Relaxed point defects in Cu2InAlTe4 (I-4)

Each is one defect in a periodic cell, named by the atoms that it adds and removes. Nearby atoms may have rearranged, and its site needn't be the most stable one. Unless it was free, the lattice is the bulk crystal's, which may come from another functional.

Cu in place of one Al atom (Al5Cu13In6Te24, charge -2), relaxed in r2SCAN+rVV10:
48
Lattice="3.0532 -9.1595 -6.0908 3.0532 9.1595 -6.0908 9.1595 -3.0532 6.0908" pbc="T T T"
Cu 6.11 -0.004 -12.168
Cu 6.131 -3.089 -9.174
Al 9.161 -0.031 -9.14
Cu 6.1 3.059 -9.105
Te 4.519 -4.462 -7.661
Te 7.711 -1.677 -7.683
Te 4.499 1.648 -7.645
In 6.159 -6.2 -6.146
Cu 9.207 -3.07 -6.1
Cu 3.062 -3.05 -6.087
In 6.208 0.047 -6.052
Cu 9.146 2.995 -6.077
Cu 3.056 3.107 -6.072
In 6.016 6.053 -6.037
Te 4.453 -7.705 -4.479
Te 7.739 -4.504 -4.525
Te 13.866 -4.513 -4.491
Te 4.47 -1.58 -4.518
Te 10.57 -1.605 -4.491
Te 7.739 1.646 -4.452
Te 4.479 4.442 -4.449
Cu 9.17 -6.105 -3.077
Al 6.093 -3.059 -3.055
Cu 9.142 0.015 -3.085
Cu 6.118 3.048 -3.05
Al 12.238 -3.046 -3.043
Cu 3.074 0.016 -3.012
Al 12.187 3.052 -3.032
Cu 9.133 6.086 -2.991
Te 4.711 1.42 -1.651
Te 10.78 -10.806 -1.598
Te 7.565 -7.509 -1.61
Te 4.658 -4.691 -1.566
Te 10.763 -4.704 -1.596
Te 1.444 -1.4 -1.601
Te 7.548 -1.4 -1.595
Te 10.738 1.4 -1.589
Te 7.501 4.676 -1.633
In 9.115 3.131 -0.058
In 9.16 -9.166 -0.006
In 9.147 -3.049 0.005
Cu 6.046 0.002 -0.017
Te 10.806 -7.55 1.595
Te 7.488 -4.661 1.585
Te 4.697 -1.478 1.582
Te 10.817 -1.448 1.584
Te 7.52 1.442 1.555
Al 9.174 0.023 3.037

Cu in place of one Al atom (Al5Cu13In6Te24, charge -1, atomic moments summing to 0.8 μB), relaxed in r2SCAN+rVV10:
48
Lattice="3.0532 -9.1595 -6.0908 3.0532 9.1595 -6.0908 9.1595 -3.0532 6.0908" pbc="T T T"
Cu 6.107 -0.004 -12.171
Cu 6.133 -3.1 -9.168
Al 9.159 -0.023 -9.136
Cu 6.101 3.06 -9.111
Te 4.525 -4.465 -7.66
Te 7.714 -1.681 -7.684
Te 4.503 1.654 -7.654
In 6.158 -6.198 -6.125
Cu 9.204 -3.072 -6.106
Cu 3.06 -3.05 -6.093
Cu 9.15 3.003 -6.089
Cu 3.054 3.099 -6.079
In 6.19 0.038 -6.05
In 6.036 6.059 -6.043
Te 4.447 -7.707 -4.481
Te 7.749 -4.504 -4.525
Te 13.879 -4.516 -4.49
Te 4.462 -1.587 -4.518
Te 10.56 -1.603 -4.497
Te 7.738 1.67 -4.467
Te 4.482 4.429 -4.462
Cu 9.168 -6.108 -3.078
Al 6.096 -3.059 -3.056
Cu 9.134 0.024 -3.083
Al 12.233 -3.049 -3.035
Cu 3.071 0.012 -3.015
Cu 6.116 3.048 -3.028
Al 12.196 3.056 -3.032
Cu 9.136 6.087 -3.001
Te 4.699 1.42 -1.653
Te 10.774 -10.812 -1.596
Te 7.569 -7.506 -1.608
Te 4.66 -4.695 -1.574
Te 10.759 -4.708 -1.599
Te 1.448 -1.396 -1.594
Te 7.547 -1.39 -1.599
Te 10.734 1.402 -1.59
Te 7.515 4.681 -1.634
In 9.165 -9.16 -0.003
In 9.149 -3.05 0.008
Cu 6.044 -0.002 -0.021
In 9.111 3.123 -0.032
Te 10.814 -7.547 1.594
Te 7.488 -4.659 1.585
Te 4.699 -1.472 1.585
Te 10.819 -1.448 1.587
Te 7.51 1.434 1.56
Al 9.17 0.017 3.047

Cu in place of one In atom (Al6Cu13In5Te24, charge -2), relaxed in r2SCAN+rVV10:
48
Lattice="3.0532 -9.1595 -6.0908 3.0532 9.1595 -6.0908 9.1595 -3.0532 6.0908" pbc="T T T"
Cu 6.109 -0.005 -12.164
Cu 6.181 -3.017 -9.086
Al 9.097 -0.075 -9.069
Cu 6.059 3.017 -9.082
Te 4.509 -4.446 -7.676
Te 7.597 -1.532 -7.55
Te 4.626 1.53 -7.552
In 6.12 -6.122 -6.092
Cu 3.094 -3.009 -6.057
Cu 9.113 -3.021 -6.127
Cu 6.107 -0.003 -6.095
In 12.197 0.011 -6.066
Cu 3.114 3.011 -6.125
Cu 9.11 2.998 -6.06
In 6.112 6.077 -6.094
Te 4.576 -1.481 -4.636
Te 7.64 1.472 -4.635
Te 4.458 -7.707 -4.481
Te 7.747 -4.488 -4.499
Te 13.871 -4.505 -4.474
Te 10.557 -1.623 -4.492
Te 4.456 4.494 -4.488
Al 6.027 -2.995 -3.116
Cu 3.083 -0.06 -3.095
Cu 9.128 0.036 -3.095
Al 6.176 2.982 -3.131
Cu 9.152 -6.099 -3.04
Al 12.273 -2.977 -2.979
Al 12.215 3.039 -3.044
Cu 9.151 6.096 -3.042
Te 10.76 -10.808 -1.585
Te 7.545 -7.518 -1.596
Te 4.67 -4.708 -1.605
Te 10.776 -4.7 -1.594
Te 1.456 -1.401 -1.592
Te 7.55 -1.409 -1.607
Te 4.655 1.399 -1.619
Te 10.771 1.37 -1.596
Te 7.522 4.698 -1.6
In 9.145 -3.065 -0.007
Cu 6.102 0.001 -0.01
In 9.181 3.077 -0.026
Te 10.836 -7.548 1.593
Te 7.491 -4.685 1.583
Te 10.815 -1.455 1.582
Te 4.693 -1.447 1.59
Te 7.517 1.457 1.579
Al 9.174 0.001 3.043

Cu in place of one In atom (Al6Cu13In5Te24, charge -1, atomic moments summing to 0.8 μB), relaxed in r2SCAN+rVV10:
48
Lattice="3.0532 -9.1595 -6.0908 3.0532 9.1595 -6.0908 9.1595 -3.0532 6.0908" pbc="T T T"
Cu 6.112 -0.005 -12.173
Cu 6.17 -3.021 -9.094
Al 9.105 -0.053 -9.074
Cu 6.06 3.017 -9.089
Te 4.509 -4.443 -7.679
Te 7.586 -1.533 -7.562
Te 4.639 1.533 -7.563
In 6.119 -6.118 -6.091
Cu 3.094 -3.012 -6.058
Cu 9.109 -3.016 -6.122
Cu 6.109 -0.003 -6.083
In 12.209 0.011 -6.068
Cu 3.11 3.012 -6.126
Cu 9.112 2.998 -6.067
In 6.114 6.086 -6.093
Te 4.576 -1.49 -4.64
Te 7.643 1.487 -4.632
Te 4.455 -7.704 -4.49
Te 7.747 -4.484 -4.499
Te 13.876 -4.505 -4.487
Te 10.559 -1.615 -4.492
Te 4.455 4.495 -4.49
Al 6.034 -2.995 -3.098
Cu 3.093 -0.057 -3.101
Cu 9.116 0.033 -3.095
Al 6.165 2.988 -3.106
Cu 9.153 -6.1 -3.047
Al 12.266 -3.001 -2.98
Al 12.222 3.042 -3.04
Cu 9.153 6.093 -3.045
Te 10.762 -10.813 -1.589
Te 7.553 -7.509 -1.593
Te 4.668 -4.709 -1.604
Te 10.769 -4.709 -1.592
Te 1.466 -1.394 -1.597
Te 7.551 -1.405 -1.598
Te 4.653 1.391 -1.615
Te 10.768 1.362 -1.606
Te 7.525 4.713 -1.596
In 9.141 -3.07 0.002
Cu 6.094 -0.007 -0.007
In 9.172 3.066 -0.013
Te 10.844 -7.549 1.593
Te 7.487 -4.691 1.586
Te 10.82 -1.459 1.577
Te 4.693 -1.449 1.6
Te 7.507 1.449 1.579
Al 9.172 0 3.046

Al in place of one Te atom (Al7Cu12In6Te23, charge -1, atomic moments summing to 1 μB), relaxed in r2SCAN+rVV10:
48
Lattice="3.0532 -9.1595 -6.0908 3.0532 9.1595 -6.0908 9.1595 -3.0532 6.0908" pbc="T T T"
Cu 6.177 -3.014 -9.152
Al 8.946 0.048 -9.175
Cu 6.037 3.074 -9.135
Te 4.567 -4.421 -7.733
Te 7.775 -1.746 -7.598
Te 4.522 1.629 -7.645
Cu 3.105 -3.062 -6.131
In 6.167 -0.053 -6.088
Cu 3.076 3.075 -6.076
Cu 9.209 -3.156 -6.026
In 5.759 -6.33 -5.932
Te 7.707 -4.603 -4.564
Te 13.938 -4.454 -4.52
Te 4.466 -1.61 -4.5
Te 10.575 -1.626 -4.489
Te 7.784 1.618 -4.51
Te 4.507 4.525 -4.521
Al 4.145 -7.765 -4.38
Al 6.157 -3.099 -3.102
Cu 9.13 -6.114 -3.04
Al 12.238 -3.063 -3.042
Cu 3.109 0.032 -3.041
Cu 9.172 0.002 -3.045
Al 6.112 3.04 -3.024
Te 10.778 -10.751 -1.633
Te 7.53 -7.549 -1.616
Te 4.661 -4.729 -1.637
Te 10.772 -4.722 -1.607
Te 1.479 -1.361 -1.587
Te 7.537 -1.395 -1.604
Te 10.804 1.411 -1.609
Te 4.633 1.47 -1.555
Te 7.613 4.705 -1.601
Cu 12.207 -12.152 -0.047
In 9.141 -9.146 -0.01
Cu 6.13 -6.107 -0.033
In 3.124 -3.026 -0.014
In 9.186 -3.024 -0.036
Cu 6.076 0.005 -0.02
In 9.199 3.054 0.019
Te 10.822 -7.526 1.555
Te 7.511 -4.622 1.555
Te 4.673 -1.383 1.62
Te 10.826 -1.432 1.585
Te 7.496 1.459 1.563
Al 9.179 -6.059 3.029
Cu 6.113 -3.011 3.018
Al 9.194 0.082 3.028

Al in place of one Te atom (Al7Cu12In6Te23, charge -3), relaxed in r2SCAN+rVV10:
48
Lattice="3.0532 -9.1595 -6.0908 3.0532 9.1595 -6.0908 9.1595 -3.0532 6.0908" pbc="T T T"
Cu 6.125 -2.999 -9.096
Cu 5.994 3.04 -9.142
Te 4.563 -4.5 -7.678
Te 7.801 -1.692 -7.635
Te 4.438 1.661 -7.562
Cu 3.1 -3.09 -6.115
In 6.163 -0.046 -6.124
Cu 9.18 -3.127 -6.026
In 5.689 -6.526 -5.762
Te 7.706 -4.607 -4.566
Te 13.979 -4.41 -4.549
Te 4.486 -1.626 -4.507
Te 10.587 -1.635 -4.466
Te 7.768 1.598 -4.49
Te 4.487 4.535 -4.479
Al 3.987 -7.816 -4.269
Al 5.921 -9.012 -3.22
Al 6.136 -3.16 -3.092
Cu 9.098 -6.12 -3.007
Al 12.27 -3.062 -3.025
Cu 3.113 0.002 -3.045
Cu 9.177 -0.008 -3.016
Al 6.091 3.022 -3.002
Cu 9.151 6.108 -3.019
Te 10.777 -10.822 -1.588
Te 7.529 -7.574 -1.569
Te 4.616 -4.794 -1.645
Te 10.785 -4.74 -1.604
Te 1.484 -1.396 -1.594
Te 7.528 -1.443 -1.609
Te 4.627 1.448 -1.556
Te 10.757 1.441 -1.557
Te 7.592 4.658 -1.557
In 9.183 -9.151 0.014
Cu 6.111 -6.127 -0.016
In 9.177 -3.06 -0.028
In 3.161 -3.044 -0.003
Cu 6.038 -0.061 -0.039
Cu 0.147 0.1 -0.047
Cu 12.163 0.048 0.091
In 9.149 3.038 0.177
Te 10.785 -7.491 1.616
Te 7.475 -4.63 1.564
Te 10.767 -1.453 1.628
Te 7.406 1.373 1.614
Te 4.695 -1.427 1.659
Al 9.145 -6.055 3.046
Al 9.132 0.049 3.088

Al in place of one Te atom (Al7Cu12In6Te23, charge -2, atomic moments summing to 0.4 μB), relaxed in r2SCAN+rVV10:
48
Lattice="3.0532 -9.1595 -6.0908 3.0532 9.1595 -6.0908 9.1595 -3.0532 6.0908" pbc="T T T"
Cu 6.155 -3.024 -9.136
Cu 5.983 3.063 -9.129
Te 4.598 -4.476 -7.688
Te 7.8 -1.697 -7.66
Te 4.491 1.615 -7.623
Cu 3.136 -3.075 -6.124
Cu 9.222 -3.101 -6.072
In 6.179 -0.067 -6.111
Cu 3.06 3.078 -6.069
In 5.839 -6.414 -5.8
Te 7.77 -4.553 -4.565
Te 13.909 -4.489 -4.55
Te 4.484 -1.61 -4.494
Te 10.606 -1.614 -4.501
Te 7.79 1.61 -4.524
Te 4.504 4.529 -4.527
Al 4.07 -7.774 -4.384
Al 5.919 -8.982 -3.151
Al 6.172 -3.113 -3.105
Al 12.247 -3.08 -3.056
Cu 9.139 -6.107 -3.029
Cu 3.098 0.022 -3.033
Cu 9.185 0.001 -3.049
Al 6.112 3.034 -3.045
Te 10.744 -10.787 -1.674
Te 4.66 -4.76 -1.665
Te 7.571 -7.548 -1.579
Te 10.796 -4.731 -1.596
Te 7.551 -1.407 -1.607
Te 1.449 -1.323 -1.55
Te 10.795 1.427 -1.603
Te 4.653 1.468 -1.577
Te 7.606 4.691 -1.614
In 3.122 -3.032 -0.051
Cu 12.166 -12.09 -0.015
In 9.21 -9.142 0
Cu 6.139 -6.103 -0.034
In 9.197 -3.035 -0.036
Cu 6.069 -0.02 -0.038
In 9.151 3.028 0.049
Te 10.817 -7.479 1.597
Te 7.503 -4.614 1.552
Te 4.643 -1.389 1.588
Te 10.814 -1.431 1.595
Te 7.463 1.419 1.584
Al 9.172 -6.024 3.05
Cu 6.063 -3.01 2.975
Al 9.186 0.072 3.06

Al in place of one Cu atom (Al7Cu11In6Te24, charge +2), relaxed in r2SCAN+rVV10:
48
Lattice="3.0532 -9.1595 -6.0908 3.0532 9.1595 -6.0908 9.1595 -3.0532 6.0908" pbc="T T T"
Cu 6.146 -3.063 -9.126
Al 9.186 -0.062 -9.09
Cu 6.062 3.085 -9.138
Te 4.492 -4.419 -7.686
Te 7.692 -1.661 -7.657
Te 4.516 1.665 -7.679
In 6.179 -6.039 -6.184
Al 3.054 -9.156 -6.089
Cu 9.13 -3.082 -6.082
In 6.096 0.008 -6.064
Cu 3.064 3.043 -6.095
Cu 9.144 3.044 -6.107
In 12.136 0.049 -6.011
In 6.17 6.033 -6.007
Te 4.502 -7.65 -4.483
Te 7.751 -4.511 -4.479
Te 13.817 -4.548 -4.487
Te 4.433 -1.599 -4.493
Te 10.512 -1.623 -4.503
Te 7.771 1.606 -4.507
Te 4.433 4.482 -4.495
Al 6.112 3.037 -3.059
Al 12.14 3.028 -3.092
Cu 9.144 6.065 -3.05
Cu 9.166 -6.104 -3.044
Al 6.096 -3.037 -3.046
Al 12.174 -2.992 -3.008
Cu 3.063 0.029 -3.045
Cu 9.143 -0.004 -3.049
Te 10.719 -10.764 -1.616
Te 7.554 -7.495 -1.607
Te 4.653 -4.715 -1.61
Te 10.766 -4.708 -1.605
Te 1.494 -1.448 -1.607
Te 7.549 -1.392 -1.592
Te 4.679 1.379 -1.59
Te 10.773 1.358 -1.604
Te 7.528 4.717 -1.592
In 9.104 2.987 -0.095
Cu 12.212 -6.076 -0.007
In 9.154 -3.05 -0.028
Cu 6.131 0.006 0.004
Te 10.816 -7.52 1.575
Te 7.487 -4.65 1.556
Te 10.828 -1.467 1.565
Te 4.741 -1.438 1.595
Te 7.507 1.45 1.602
Al 9.232 0.03 2.989

In in place of one Te atom (Al6Cu12In7Te23, charge -1, atomic moments summing to 1.1 μB), relaxed in r2SCAN+rVV10:
48
Lattice="3.0532 -9.1595 -6.0908 3.0532 9.1595 -6.0908 9.1595 -3.0532 6.0908" pbc="T T T"
Cu 6.18 -3.014 -9.162
Al 9.018 -0.013 -9.122
Cu 5.939 3.168 -9.043
Te 4.562 -4.406 -7.748
Te 7.774 -1.769 -7.587
Te 4.489 1.625 -7.616
Cu 3.12 -3.046 -6.137
In 6.175 -0.046 -6.094
Cu 3.057 3.09 -6.062
In 5.814 -6.291 -5.967
Cu 9.227 -3.161 -6.022
Te 7.733 -4.592 -4.547
Te 13.912 -4.478 -4.523
Te 4.481 -1.604 -4.503
Te 10.583 -1.622 -4.489
Te 7.797 1.616 -4.519
Te 4.511 4.528 -4.524
In 4.129 -7.794 -4.342
Al 6.161 -3.096 -3.102
Cu 3.118 0.042 -3.054
Cu 9.139 -6.121 -3.029
Al 12.234 -3.063 -3.043
Cu 9.176 0 -3.046
Al 6.128 3.044 -3.042
Te 10.763 -10.747 -1.643
Te 7.542 -7.554 -1.603
Te 4.664 -4.722 -1.631
Te 10.772 -4.718 -1.604
Te 1.486 -1.362 -1.612
Te 7.541 -1.395 -1.606
Te 10.801 1.415 -1.612
Te 4.658 1.473 -1.581
Te 7.619 4.701 -1.605
Cu 12.113 6.066 -0.132
In 9.159 -9.144 0.009
Cu 6.132 -6.107 -0.037
In 3.121 -3.02 -0.018
In 9.185 -3.021 -0.036
Cu 6.081 0.01 -0.033
In 9.179 3.035 0.022
Te 7.507 -4.618 1.548
Te 10.819 -7.491 1.552
Te 4.694 -1.393 1.608
Te 10.818 -1.429 1.59
Te 7.482 1.447 1.57
Al 9.169 -6.051 3.024
Cu 6.114 -3.019 3.013
Al 9.191 0.082 3.031

In in place of one Te atom (Al6Cu12In7Te23, charge -3), relaxed in r2SCAN+rVV10:
48
Lattice="3.0532 -9.1595 -6.0908 3.0532 9.1595 -6.0908 9.1595 -3.0532 6.0908" pbc="T T T"
Cu 6.174 -3.013 -9.133
Cu 5.842 3.137 -9.086
Te 4.589 -4.459 -7.709
Te 7.823 -1.688 -7.666
Te 4.424 1.644 -7.562
Cu 3.145 -3.055 -6.133
Cu 9.23 -3.085 -6.067
In 6.191 -0.045 -6.142
Cu 3.024 3.136 -6.019
In 5.835 -6.416 -5.817
Te 7.785 -4.551 -4.574
Te 13.924 -4.475 -4.538
Te 4.507 -1.601 -4.511
Te 10.619 -1.602 -4.499
Te 7.797 1.611 -4.522
Te 4.534 4.564 -4.534
In 3.974 -7.77 -4.321
Al 5.976 -9.018 -3.218
Al 6.152 -3.154 -3.114
Cu 3.112 0.038 -3.062
Al 6.115 3.048 -3.057
Cu 9.125 -6.105 -3.014
Al 12.255 -3.056 -3.047
Cu 9.191 0.002 -3.041
Te 4.631 -4.83 -1.719
Te 10.789 -10.813 -1.624
Te 7.549 -7.559 -1.588
Te 10.793 -4.722 -1.603
Te 1.487 -1.364 -1.612
Te 7.539 -1.427 -1.63
Te 4.676 1.464 -1.599
Te 10.784 1.453 -1.596
Te 7.61 4.675 -1.591
Cu 6.119 -6.119 -0.058
In 3.244 -3.006 -0.064
Cu 6.069 -0.033 -0.056
In 9.23 -9.12 -0.007
In 9.182 -3.037 -0.033
In 9.137 3.015 0.112
Te 7.466 -4.619 1.526
Te 10.782 -7.413 1.587
Te 10.787 -1.419 1.602
Te 7.429 1.39 1.611
Te 4.748 -1.399 1.66
Al 9.146 -6.004 3.027
Cu 6.119 -3.05 3.047
Al 9.163 0.063 3.082
Cu 9.137 -3.097 5.982

In in place of one Te atom (Al6Cu12In7Te23, charge -2, atomic moments summing to 0.5 μB), relaxed in r2SCAN+rVV10:
48
Lattice="3.0532 -9.1595 -6.0908 3.0532 9.1595 -6.0908 9.1595 -3.0532 6.0908" pbc="T T T"
Cu 6.175 -3.017 -9.131
Cu 5.862 3.175 -9.028
Te 4.597 -4.461 -7.707
Te 7.811 -1.707 -7.645
Te 4.458 1.616 -7.583
Cu 3.151 -3.058 -6.135
Cu 9.232 -3.106 -6.06
In 6.195 -0.055 -6.112
Cu 3.04 3.102 -6.042
In 5.877 -6.398 -5.85
Te 7.783 -4.558 -4.56
Te 13.895 -4.507 -4.536
Te 4.5 -1.605 -4.501
Te 10.613 -1.61 -4.497
Te 7.81 1.614 -4.523
Te 4.513 4.534 -4.521
In 3.985 -7.78 -4.359
Al 5.96 -9.006 -3.123
Al 6.174 -3.12 -3.113
Al 6.13 3.04 -3.052
Cu 9.143 -6.112 -3.023
Al 12.245 -3.07 -3.049
Cu 3.112 0.027 -3.046
Cu 9.192 0.002 -3.046
Te 10.729 -10.783 -1.69
Te 4.671 -4.773 -1.667
Te 7.596 -7.56 -1.562
Te 10.798 -4.731 -1.599
Te 7.555 -1.414 -1.617
Te 1.476 -1.343 -1.575
Te 10.792 1.434 -1.6
Te 4.681 1.459 -1.598
Te 7.611 4.696 -1.612
Cu 12.075 6.089 -0.131
In 9.236 -9.144 0.023
Cu 6.151 -6.111 -0.039
In 3.14 -3.046 -0.047
In 9.198 -3.036 -0.039
Cu 6.084 -0.025 -0.047
In 9.139 3.021 0.051
Te 7.495 -4.608 1.545
Te 10.808 -7.429 1.59
Te 4.659 -1.39 1.581
Te 10.809 -1.432 1.6
Te 7.456 1.415 1.585
Al 9.156 -6.012 3.046
Cu 6.059 -3.014 2.966
Al 9.184 0.073 3.058

In in place of one Cu atom (Al6Cu11In7Te24, charge +2), loosely relaxed in r2SCAN+rVV10:
48
Lattice="3.0532 -9.1595 -6.0908 3.0532 9.1595 -6.0908 9.1595 -3.0532 6.0908" pbc="T T T"
Cu 6.096 -3.055 -9.144
Al 9.209 -0.045 -9.088
In 6.111 3.044 -9.121
Te 4.484 -4.435 -7.7
Te 7.71 -1.687 -7.695
Te 4.38 1.531 -7.549
In 6.178 -6.023 -6.185
In 12.149 -0.098 -6.17
Cu 9.162 -3.063 -6.095
Cu 3.09 -3.012 -6.125
In 6.19 -0.067 -6.027
Cu 9.207 3.006 -6.042
In 6.024 6.168 -5.999
Te 4.564 -7.813 -4.643
Te 7.782 -4.508 -4.495
Te 13.873 -4.517 -4.52
Te 4.44 -1.605 -4.489
Te 10.525 -1.605 -4.496
Te 7.776 1.61 -4.485
Te 4.433 4.482 -4.477
Al 12.164 -3.119 -3.119
Al 6.166 -2.996 -3.093
Cu 9.166 -6.12 -3.047
Cu 3.066 0.02 -3.048
Cu 9.16 0.005 -3.037
Al 6.117 3.053 -3.033
Al 12.153 3.084 -2.991
Cu 9.147 6.096 -3.048
Te 10.769 -10.831 -1.627
Te 7.554 -7.49 -1.597
Te 10.744 -4.715 -1.596
Te 1.462 -1.389 -1.614
Te 7.565 -1.375 -1.579
Te 4.67 1.388 -1.599
Te 10.755 1.386 -1.584
Te 7.557 4.716 -1.591
Te 4.771 -4.589 -1.455
Cu 12.166 6.067 -0.051
In 9.161 -3.044 -0.004
Cu 6.109 0.012 -0.002
Cu 12.161 0.035 0.049
In 9.139 3.045 -0.008
Te 10.701 -7.463 1.459
Te 7.506 -4.645 1.594
Te 10.802 -1.459 1.604
Te 4.733 -1.44 1.591
Te 7.494 1.451 1.585
Al 9.15 0.01 3.025
